Relaxed structures: Al0.8125Ga0.1875N/Al0.5625Ga0.4375N on AlN(0001)

Each layer is strained to the substrate's lattice, and an alloy is one quasirandom cell.

A superlattice of the two layers (Al36Ga12N48), relaxed in r2SCAN:
96
Lattice="6.204 0 0 -3.102 5.3728 0 0 0 30.3816" pbc="T T T"
N 3.099 1.79 0.629
N -1.551 4.477 0.622
N 1.55 4.473 0.628
N 0.002 1.791 0.694
Al 1.558 0.89 1.247
Al 4.645 0.89 1.242
Al -0.001 3.589 1.248
Al 3.102 3.58 1.233
N 1.556 0.893 3.137
N 4.647 0.893 3.137
N -0.001 3.585 3.144
N 3.102 3.579 3.132
Al 0.001 1.787 3.73
Al 3.101 1.79 3.747
Al -1.554 4.478 3.739
Al 1.553 4.477 3.74
N 0.002 1.751 5.621
N -1.584 4.497 5.627
N 1.583 4.494 5.633
N 3.1 1.789 5.653
Al 4.655 0.897 6.246
Al 3.105 3.581 6.25
Al 1.548 0.894 6.256
Ga -0.003 3.578 6.265
N 4.689 0.916 8.139
N 3.138 3.602 8.142
N 1.517 0.876 8.161
N -0.032 3.562 8.222
Al 0.002 1.784 8.805
Ga 3.103 1.79 8.801
Al -1.555 4.483 8.803
Ga 1.559 4.482 8.813
N 0 1.787 10.709
N -1.554 4.479 10.705
N 3.104 1.791 10.763
N 1.554 4.48 10.77
Al 1.546 0.891 11.329
Al 4.659 0.9 11.343
Al -0.007 3.579 11.322
Al 3.11 3.586 11.337
N 1.548 0.892 13.224
N 4.656 0.898 13.239
N -0.005 3.582 13.221
N 3.107 3.585 13.227
Al 0.003 1.794 13.832
Al 3.099 1.794 13.824
Al -1.551 4.477 13.837
Al 1.551 4.473 13.823
N 0.034 1.813 15.725
N 3.067 1.815 15.714
N 1.552 4.437 15.717
N -1.552 4.477 15.738
Al 1.554 0.894 16.338
Ga 4.649 0.896 16.348
Al -0.001 3.586 16.343
Al 3.103 3.583 16.348
N 1.586 0.877 18.23
N -0.001 3.621 18.242
N 4.62 0.88 18.298
N 3.103 3.582 18.26
Ga 0.01 1.793 18.887
Al 3.093 1.794 18.876
Al -1.552 4.483 18.867
Al 1.552 4.472 18.871
N 0.034 1.772 20.838
N 3.063 1.771 20.775
N -1.552 4.522 20.773
N 1.549 4.479 20.763
Ga -0.005 3.589 21.448
Ga 3.104 3.581 21.435
Al 1.557 0.895 21.45
Ga 4.644 0.898 21.455
N 1.554 0.931 23.361
N 4.651 0.933 23.428
N -0.003 3.547 23.4
N 3.105 3.543 23.389
Al 0.009 1.787 24.019
Al 3.093 1.788 24.021
Ga -1.553 4.485 24.038
Ga 1.553 4.474 24.037
N 0.038 1.809 25.927
N 3.064 1.812 25.923
N 1.554 4.435 25.989
N -1.553 4.477 26.005
Al 1.553 0.899 26.572
Ga 4.65 0.902 26.572
Al -0.001 3.577 26.577
Al 3.103 3.574 26.587
N 1.586 0.878 28.47
N 4.62 0.878 28.526
N 0 3.616 28.473
N 3.103 3.577 28.495
Ga 0.007 1.793 29.124
Al 3.097 1.794 29.114
Al -1.551 4.476 29.098
Al 1.552 4.469 29.107
